Relaxed structures from a DFT study of interstitial H in amorphous InGaZnO4 of low density (5.53 g/cm³)

They can include metastable forms and reference structures, such as a clean host or a free molecule. Learned potentials proposed many of the starting structures, and made any amorphous part.

A periodic cell (24 Ga, 1 H, 24 In, 96 O and 24 Zn atoms, charge -1), relaxed in r2SCAN:
169
Lattice="13.2654 0 0 0 13.2654 0 0 0 13.2654" pbc="T T T"
In 7.683 1.758 0.088
O 11.383 3.045 0.199
O 2.912 5.631 0.156
Ga 2.783 1.664 0.399
Zn 10.462 9.533 0.692
Zn 13.135 2.213 0.768
O 5.553 4.136 0.894
O 6.806 8.736 0.89
O 3.713 8.553 1.021
O 8.813 10.775 0.999
O 6.331 0.457 1.077
O 4.196 11.97 1.218
O 8.021 5.724 1.27
Zn 10.024 5.922 1.332
O 1.869 0.344 1.363
In 5.125 10.005 1.41
Ga 2.352 11.796 1.35
In 10.12 12.435 1.378
Zn 3.738 4.556 1.643
O 3.102 2.766 1.814
O 8.257 2.789 1.832
Ga 7.13 4.252 1.845
O 9.488 7.781 1.808
O 12.215 12.492 1.818
Zn 10.321 3.007 1.947
Ga 7.622 7.433 1.86
O 11.252 9.784 2.424
Ga 5.454 13.057 2.534
O 10.333 1.206 2.66
O 0.074 2.196 2.686
O 10.795 4.748 2.668
Zn 3.455 7.694 2.68
O 1.494 10.903 2.676
Zn 8.036 10.728 2.78
O 4.023 5.871 2.995
Zn 12.741 10.856 3.018
O 6.159 11.252 2.971
In 2.201 1.485 3.261
Ga 10.17 8.627 3.329
O 6.589 7.289 3.395
O 9.172 12.207 3.353
In 12.217 0.601 3.527
O 4.004 9.809 3.459
O 3.983 0.341 3.576
O 6.705 4.45 3.676
In 8.529 0.914 3.826
O 8.59 9.306 3.937
O 6.499 0.609 4.003
Ga 5.53 5.895 4.009
O 2.219 7.928 4.114
Ga 2.1 9.818 4.108
Ga 11.014 5.576 4.269
O 11.209 7.424 4.274
Zn 13.207 3.282 4.451
Ga 5.256 10.617 4.531
O 0.181 9.85 4.602
O 11.992 12.124 4.621
O 1.066 0.191 4.724
O 1.813 2.899 4.742
Zn 7.32 8.274 4.905
O 9.001 2.671 4.971
Ga 8.012 4.222 4.976
O 9.296 5.601 5.021
Zn 10.151 11.665 5.022
Ga 4.996 0.5 5.14
O 11.962 1.919 5.238
H 0.928 0.929 5.339
O 12.438 4.895 5.25
O 4.884 6.22 5.684
In 2.889 6.852 5.729
In 12.195 8.633 5.7
O 5.908 9.393 5.716
O 2.309 10.772 5.729
O 5.019 12.004 5.768
O 9.405 0.132 5.889
O 10.556 9.974 5.867
In 0.342 11.639 5.929
Ga 10.356 1.799 6.013
O 4.487 1.876 6.202
O 7.122 4.394 6.548
O 1.991 5.12 6.542
O 0.352 7.361 6.502
In 2.621 3.045 6.644
O 7.657 7.359 6.604
Ga 0.2 5.554 6.675
Ga 9.211 6.436 6.712
In 3.781 10.875 7.144
O 3.042 8.333 7.213
Zn 5.777 5.575 7.337
O 10.604 7.479 7.438
O 13.008 10.026 7.428
Zn 8.501 0.354 7.612
Zn 1.171 8.763 7.636
O 7.085 1.745 7.698
O 9.709 4.983 7.721
In 6.416 8.744 7.662
O 9.951 2.031 7.809
Ga 5.375 2.424 7.751
In 10.084 9.479 7.793
O 13.228 12.635 7.846
O 4.429 4.063 7.85
In 8.323 3.442 8.013
O 8.104 9.895 8.049
In 1.396 0.924 8.226
O 2.87 12.383 8.198
O 12.962 5.178 8.416
O 4.877 9.878 8.639
O 5.529 7.065 8.694
Ga 12.723 11.162 8.91
In 10.964 5.783 9.125
O 4.802 1.553 9.249
In 3.522 7.904 9.211
O 10.928 10.673 9.271
O 7.951 12.819 9.264
Zn 11.093 2.101 9.402
O 13.063 2.01 9.505
O 7.21 4.257 9.466
Zn 3.571 4.639 9.459
O 1.476 8.65 9.541
Zn 7.96 10.847 9.638
Zn 6.289 0.493 9.738
Ga 0.106 3.89 9.738
O 1.985 3.499 9.962
Ga 3.207 12.406 9.984
O 11.398 3.943 10.25
O 2.152 0.621 10.291
O 2.677 6.214 10.291
O 11.751 7.311 10.371
O 5.006 12.371 10.539
O 9.299 6.115 10.612
In 0.57 7.074 10.596
Zn 6.194 7.411 10.603
O 10.128 1.042 10.665
Zn 3.662 2.04 10.686
O 6.998 9.244 10.687
O 0.02 11.063 10.673
In 5.077 10.234 10.818
O 2.997 10.742 10.762
Ga 7.928 4.934 10.96
O 4.413 8.24 11.141
Ga 8.752 13.194 11.128
Zn 0.668 1.417 11.219
Zn 10.661 10.539 11.177
O 4.259 3.895 11.331
O 8.794 11.343 11.314
O 0.238 5.079 11.355
Ga 1.415 10.057 11.373
O 7.067 0.626 11.634
O 6.508 5.933 11.71
Ga 10.392 7.193 11.68
In 2.192 4.442 11.921
O 7.475 3.561 12.234
Zn 11.704 4.494 12.17
O 1.285 8.354 12.154
O 9.815 8.853 12.181
Ga 5.73 4.354 12.344
O 3.985 1.152 12.427
Zn 10.871 1.506 12.371
O 12.709 0.794 12.558
In 3.154 7.513 12.634
In 7.816 9.867 12.623
O 1.418 2.612 12.745
O 5.862 10.818 12.743
In 5.36 12.871 12.669
O 11.204 11.127 12.912
O 10.992 6.076 12.978
O 1.507 11.17 13.046
O 9.36 0.463 13.137
In 12.969 12.096 13.094

A periodic cell (24 Ga, 1 H, 24 In, 96 O and 24 Zn atoms, charge -1), relaxed in HSE06:
169
Lattice="13.2654 0 0 0 13.2654 0 0 0 13.2654" pbc="T T T"
In 7.678 1.757 0.084
O 2.894 5.644 0.139
O 11.388 3.043 0.201
Ga 2.781 1.666 0.403
Zn 10.475 9.549 0.68
Zn 13.137 2.224 0.77
O 5.55 4.159 0.883
O 6.82 8.776 0.907
O 3.735 8.542 1.017
O 8.827 10.79 0.994
O 6.318 0.468 1.069
O 8.007 5.75 1.247
O 4.193 11.959 1.22
Zn 10.017 5.932 1.328
Ga 2.351 11.795 1.348
O 1.883 0.343 1.372
In 5.121 10.011 1.407
In 10.106 12.449 1.394
Zn 3.732 4.563 1.631
O 3.09 2.77 1.813
O 8.261 2.826 1.776
Ga 7.132 4.272 1.82
O 9.484 7.786 1.806
O 12.189 12.495 1.823
Zn 10.305 3.007 1.947
Ga 7.623 7.449 1.855
O 11.283 9.758 2.412
Ga 5.468 13.061 2.532
O 10.314 1.206 2.69
O 0.069 2.171 2.691
O 10.775 4.758 2.673
Zn 3.447 7.684 2.675
O 1.509 10.891 2.674
Zn 8.044 10.72 2.777
O 4.037 5.871 2.987
Zn 12.756 10.849 3.018
O 6.163 11.259 2.965
In 2.205 1.48 3.256
Ga 10.186 8.62 3.312
O 6.604 7.29 3.393
O 9.185 12.194 3.365
In 12.206 0.598 3.536
O 4.013 9.817 3.458
O 4.006 0.37 3.564
O 6.731 4.463 3.659
In 8.548 0.876 3.887
O 8.62 9.308 3.936
O 6.518 0.611 4.001
Ga 5.545 5.895 3.994
O 2.24 7.927 4.131
Ga 2.122 9.818 4.117
Ga 11.019 5.586 4.268
O 11.213 7.432 4.28
Zn 13.211 3.267 4.45
Ga 5.262 10.625 4.524
O 0.208 9.859 4.609
O 12.017 12.122 4.624
O 1.087 0.179 4.724
O 1.815 2.87 4.743
Zn 7.339 8.282 4.901
O 8.996 2.662 4.983
Ga 8.026 4.224 4.965
O 9.315 5.593 5.041
Zn 10.181 11.655 5.034
Ga 5.01 0.523 5.127
O 11.957 1.909 5.241
O 12.441 4.888 5.23
H 0.968 0.918 5.334
O 4.885 6.202 5.663
In 2.901 6.817 5.72
In 12.209 8.656 5.684
O 5.934 9.416 5.705
O 2.337 10.758 5.749
O 5.026 12.024 5.749
O 9.416 0.132 5.897
O 10.577 9.969 5.899
In 0.371 11.64 5.931
Ga 10.36 1.806 6.025
O 4.48 1.871 6.208
O 7.146 4.423 6.536
O 1.97 5.104 6.505
O 0.289 7.353 6.517
In 2.608 3.034 6.638
O 7.652 7.369 6.603
Ga 0.185 5.547 6.663
Ga 9.187 6.42 6.732
In 3.804 10.954 7.147
O 3.019 8.233 7.23
Zn 5.768 5.576 7.324
O 13.047 10.035 7.412
O 10.55 7.464 7.493
Zn 8.491 0.376 7.62
Zn 1.166 8.723 7.641
In 6.398 8.752 7.644
O 7.077 1.762 7.661
O 9.699 4.974 7.741
O 9.942 2.034 7.813
Ga 5.363 2.419 7.756
O 4.425 4.059 7.85
In 10.061 9.456 7.799
O 13.252 12.632 7.839
In 8.312 3.445 7.996
O 8.092 9.874 8.065
In 1.387 0.936 8.238
O 2.888 12.424 8.209
O 12.938 5.149 8.392
O 4.86 9.896 8.612
O 5.53 7.087 8.687
Ga 12.727 11.151 8.889
In 10.96 5.78 9.127
In 3.508 7.881 9.213
O 10.935 10.65 9.249
O 4.817 1.562 9.264
O 7.941 12.824 9.268
Zn 11.083 2.108 9.414
O 13.058 2.014 9.508
O 7.221 4.229 9.465
Zn 3.558 4.622 9.464
O 1.472 8.63 9.549
Zn 7.942 10.852 9.637
Ga 0.096 3.897 9.732
Zn 6.281 0.484 9.764
O 1.967 3.501 9.972
Ga 3.199 12.414 9.996
O 2.148 0.626 10.293
O 11.404 3.948 10.256
O 2.671 6.207 10.292
O 11.753 7.29 10.38
O 9.3 6.095 10.626
In 0.566 7.082 10.619
Zn 6.182 7.424 10.598
O 0.019 11.049 10.647
O 4.995 12.365 10.552
O 10.122 1.042 10.679
Zn 3.665 2.033 10.7
O 6.973 9.267 10.704
In 5.055 10.233 10.815
O 2.986 10.753 10.766
Ga 7.92 4.924 10.953
O 4.391 8.244 11.133
Ga 8.752 13.191 11.127
Zn 0.665 1.427 11.221
Zn 10.666 10.531 11.163
O 4.242 3.889 11.343
O 0.241 5.091 11.35
O 8.801 11.345 11.307
Ga 1.404 10.065 11.369
O 7.072 0.609 11.649
O 6.496 5.925 11.681
Ga 10.384 7.19 11.678
In 2.181 4.449 11.916
O 7.451 3.55 12.221
Zn 11.706 4.504 12.176
O 1.289 8.364 12.158
O 9.805 8.85 12.174
Ga 5.722 4.355 12.334
O 3.976 1.132 12.438
Zn 10.877 1.49 12.386
O 12.718 0.785 12.565
In 3.146 7.525 12.637
In 7.815 9.891 12.624
O 1.423 2.619 12.748
O 5.851 10.821 12.738
In 5.356 12.865 12.678
O 11.218 11.123 12.896
O 10.992 6.087 12.978
O 1.485 11.181 13.05
In 12.957 12.102 13.118
O 9.358 0.468 13.157

A periodic cell (24 Ga, 24 In, 96 O and 24 Zn atoms), relaxed in r2SCAN:
168
Lattice="13.2654 0 0 0 13.2654 0 0 0 13.2654" pbc="T T T"
O 2.924 5.703 0.013
In 7.69 1.794 0.089
O 11.436 3.063 0.247
Ga 2.849 1.726 0.414
Zn 10.628 9.607 0.585
Zn 13.22 2.284 0.805
O 5.589 3.977 0.827
O 3.659 8.709 1.014
O 8.976 10.833 0.959
O 6.402 0.446 1.122
O 6.88 8.861 1.113
Ga 2.329 11.852 1.192
O 4.19 12.013 1.178
O 1.864 0.4 1.297
O 7.932 5.758 1.296
Zn 9.972 5.867 1.335
Zn 3.733 4.545 1.472
In 5.12 10.079 1.453
In 9.995 12.606 1.591
O 12.089 12.491 1.75
O 8.314 2.86 1.764
Ga 7.107 4.244 1.833
O 9.504 7.707 1.827
O 3.125 2.779 1.873
Zn 10.361 2.988 1.987
Ga 7.65 7.451 1.996
O 11.323 9.719 2.346
O 1.501 10.87 2.481
O 4.264 5.991 2.594
Zn 3.499 7.734 2.632
Ga 5.48 13.092 2.565
O 0.072 2.268 2.716
O 10.809 4.739 2.675
Zn 8.024 10.656 2.677
O 10.288 1.214 2.806
Zn 12.745 10.871 2.91
O 6.167 11.289 3.013
In 2.15 1.414 3.303
Ga 10.24 8.596 3.268
O 9.024 12.179 3.442
O 4.027 9.831 3.468
O 3.978 0.302 3.584
In 12.286 0.616 3.592
O 6.699 7.205 3.597
O 6.664 4.365 3.679
Ga 5.5 5.852 3.904
O 8.639 9.281 3.856
In 8.497 0.883 4.019
O 2.225 7.964 4.012
Ga 2.111 9.887 3.983
O 6.466 0.653 4.061
O 11.3 7.423 4.244
Ga 11.102 5.582 4.251
O 0.941 0.148 4.459
Zn 0.04 3.231 4.526
O 0.222 9.89 4.475
O 11.872 12.063 4.514
Ga 5.271 10.618 4.569
O 1.976 3.042 4.695
Ga 8.03 4.28 4.927
O 9.362 5.598 4.971
Zn 7.463 8.326 4.982
Zn 10.098 11.586 5.041
Ga 4.956 0.455 5.153
O 8.898 2.672 5.167
O 12.541 4.902 5.236
O 11.937 1.984 5.263
O 4.409 5.693 5.388
In 12.27 8.676 5.622
O 2.319 10.826 5.643
In 2.721 7 5.725
O 5.903 9.313 5.694
In 0.37 11.775 5.688
In 3.467 3.812 5.814
O 10.522 9.88 5.846
O 5.012 11.982 5.843
O 9.405 0.115 5.935
Ga 10.382 1.78 6.077
O 4.474 1.906 6.15
O 0.493 7.332 6.399
O 7.309 4.791 6.552
Ga 0.205 5.538 6.701
Ga 9.182 6.244 6.723
O 2.071 5.178 6.809
O 8.015 7.676 6.755
O 3.085 8.417 7.195
O 13.052 9.944 7.211
In 3.675 10.862 7.16
O 10.653 7.282 7.441
Zn 1.184 8.771 7.632
In 9.746 9.165 7.595
O 12.804 12.523 7.597
Zn 8.513 0.325 7.658
O 7.024 1.765 7.666
O 9.798 4.81 7.712
In 6.373 8.821 7.682
Ga 5.259 2.298 7.792
O 4.493 4.037 7.785
O 9.927 1.941 7.871
In 8.316 3.386 7.883
Zn 6.019 5.366 7.989
O 7.967 10.1 8.001
O 2.727 12.339 8.291
O 12.956 5.133 8.407
Ga 12.44 10.94 8.621
Zn 2.851 4.749 8.695
O 5.567 7.124 8.71
O 4.808 9.9 8.669
In 0.872 0.054 8.898
In 10.978 5.76 9.103
O 10.787 10.31 9.123
In 3.515 7.958 9.219
O 4.754 1.38 9.257
O 7.175 4.368 9.295
O 8.007 12.863 9.33
Zn 11.071 2.045 9.443
O 1.447 8.741 9.521
O 13.059 1.834 9.564
Ga 0.06 3.818 9.73
Zn 8.024 10.877 9.669
Zn 6.346 0.484 9.809
O 1.922 3.46 9.815
O 2.526 6.211 9.976
Ga 3.354 12.439 10.032
O 0.24 11.366 10.108
O 11.449 3.871 10.254
O 11.722 7.281 10.395
O 2.199 0.567 10.459
O 9.292 6.066 10.535
In 0.535 7.118 10.577
O 5.115 12.335 10.578
O 10.188 0.995 10.743
Zn 3.724 2.078 10.703
Zn 6.185 7.433 10.671
O 7.006 9.236 10.724
O 3.056 10.764 10.774
Ga 7.905 4.923 10.878
In 5.097 10.204 10.878
Zn 10.613 10.28 11.034
O 4.371 8.201 11.157
Ga 1.359 10.195 11.19
Ga 8.812 13.168 11.215
O 4.269 3.836 11.341
O 0.27 5.084 11.314
O 8.877 11.311 11.34
Zn 0.767 1.538 11.358
O 7.112 0.6 11.684
In 2.306 4.538 11.7
O 6.509 5.895 11.668
Ga 10.339 7.127 11.681
O 7.479 3.503 12.054
O 1.227 8.484 12.065
Zn 11.792 4.487 12.199
O 9.713 8.764 12.194
Ga 5.741 4.301 12.295
O 4.051 1.164 12.449
Zn 10.907 1.549 12.425
O 11.676 10.619 12.538
O 12.747 0.852 12.601
O 1.515 2.734 12.742
In 3.043 7.661 12.691
In 7.857 9.855 12.684
In 5.397 12.869 12.724
O 5.918 10.806 12.785
O 1.458 11.326 12.848
O 10.915 5.994 12.96
In 12.871 12.14 13.102
O 9.391 0.487 13.189
